Relaxed point defects in Cu10Hg3Zn2Sn5S20 (C2)

Each is one defect in a periodic cell, named by the atoms that it adds and removes. Nearby atoms may have rearranged, and its site needn't be the most stable one. Unless it was free, the lattice is the bulk crystal's, which may come from another functional.

One Zn vacancy (Cu30Hg9S60Sn15Zn5), relaxed in r2SCAN:
119
Lattice="6.1092 -8.2626 -0.001 6.1092 8.2626 -0.001 -0.2057 0 24.6166" pbc="T T T"
Hg 6.106 -5.505 0.013
Hg 6.108 0.007 0.012
Hg 6.104 5.513 0.01
S 4.086 -4.038 0.608
S 10.191 -1.286 0.596
S 4.084 1.469 0.608
Cu 8.513 -2.723 1.247
Cu 2.406 0.028 1.256
Cu 8.516 2.786 1.252
S 6.804 -6.905 2.033
S 6.804 -1.396 2.033
S 6.802 4.112 2.03
Sn 4.823 -2.733 2.542
Sn 10.932 0.016 2.532
Sn 4.823 2.774 2.541
S 8.956 -4.139 3.003
S 2.847 -1.386 3.013
S 8.961 1.369 3.006
Cu 7.257 -5.478 3.792
Cu 7.248 0.042 3.78
Cu 7.241 5.548 3.784
S 5.574 -4.058 4.448
S 5.561 6.962 4.448
S 5.56 1.448 4.451
Hg 9.624 -2.755 5.074
Hg 3.505 0.007 5.093
Hg 9.621 2.778 5.074
S 7.611 -1.271 5.633
S 1.501 1.482 5.645
S 7.623 4.233 5.627
Cu 5.979 -2.762 6.314
Cu 12.115 -0.042 6.332
Cu 5.981 2.77 6.304
S 4.239 -1.45 7.036
S 10.377 1.321 7.017
S 4.241 4.072 7.022
Sn 2.184 -2.688 7.588
Sn 8.394 0.008 7.566
Sn 2.295 2.693 7.638
S 6.477 -4.104 8.111
S 6.47 1.418 8.111
S 6.446 6.963 8.15
Cu 4.793 5.525 8.724
Cu 4.744 -5.513 8.793
Cu 4.714 0.045 8.751
S 9.074 -1.456 9.401
S 2.937 1.267 9.43
S 9.063 4.072 9.38
Zn 7.184 -2.777 9.923
Zn 7.183 2.767 9.921
S 5.326 -6.967 10.418
S 5.304 -1.443 10.444
S 5.312 4.085 10.466
Cu 3.498 -2.765 11.141
Cu 9.696 0.019 11.104
Cu 3.549 2.718 11.057
S 1.823 -1.333 11.647
S 7.913 -4.134 11.7
S 7.921 1.386 11.697
Sn 5.976 -5.571 12.221
Sn 5.992 -0.002 12.286
Sn 6.093 5.557 12.272
S 4.1 -4.121 12.908
S 10.215 -1.377 12.892
S 4.073 1.387 12.903
Cu 2.326 -0.066 13.447
Cu 8.467 -2.779 13.473
Cu 8.459 2.746 13.484
S 6.703 -6.938 14.136
S 6.705 -1.428 14.144
S 6.689 4.073 14.15
Zn 4.833 -2.765 14.663
Zn 10.95 -0.009 14.65
Zn 4.828 2.751 14.662
S 2.944 -1.447 15.207
S 9.056 1.302 15.203
S 2.936 4.059 15.207
Cu 7.25 -5.506 15.845
Cu 7.258 0.011 15.856
Cu 7.262 5.514 15.852
S 5.545 -4.081 16.498
S 5.54 1.426 16.496
S 5.546 6.934 16.493
Sn 9.742 -2.749 17.044
Sn 9.741 2.758 17.043
Sn 3.631 -0.001 17.052
S 7.76 -1.428 17.588
S 1.651 1.327 17.587
S 7.762 4.08 17.59
Cu 6.028 -2.75 18.314
Cu -0.08 0.004 18.31
Cu 6.028 2.759 18.311
S 4.398 -1.27 18.996
S 10.505 1.486 18.985
S 4.395 4.24 18.987
Hg 2.384 -2.746 19.573
Hg 8.491 0.012 19.569
Hg 2.382 2.762 19.57
S 6.445 -4.053 20.17
S 6.443 1.457 20.169
S 6.445 6.965 20.168
Cu 4.766 -5.47 20.845
Cu 4.766 5.547 20.844
Cu 4.767 0.04 20.851
S 3.056 -4.141 21.62
S 9.164 -1.386 21.613
S 3.055 1.368 21.619
Sn 7.185 -2.733 22.088
Sn 1.076 0.02 22.09
Sn 7.185 2.775 22.088
S 5.209 -6.902 22.59
S 5.209 -1.394 22.594
S 5.208 4.114 22.589
Cu 3.496 -2.72 23.378
Cu 9.604 0.036 23.37
Cu 3.497 2.787 23.378
S 7.924 -4.041 24.014
S 1.815 -1.286 24.018
S 7.925 1.47 24.015
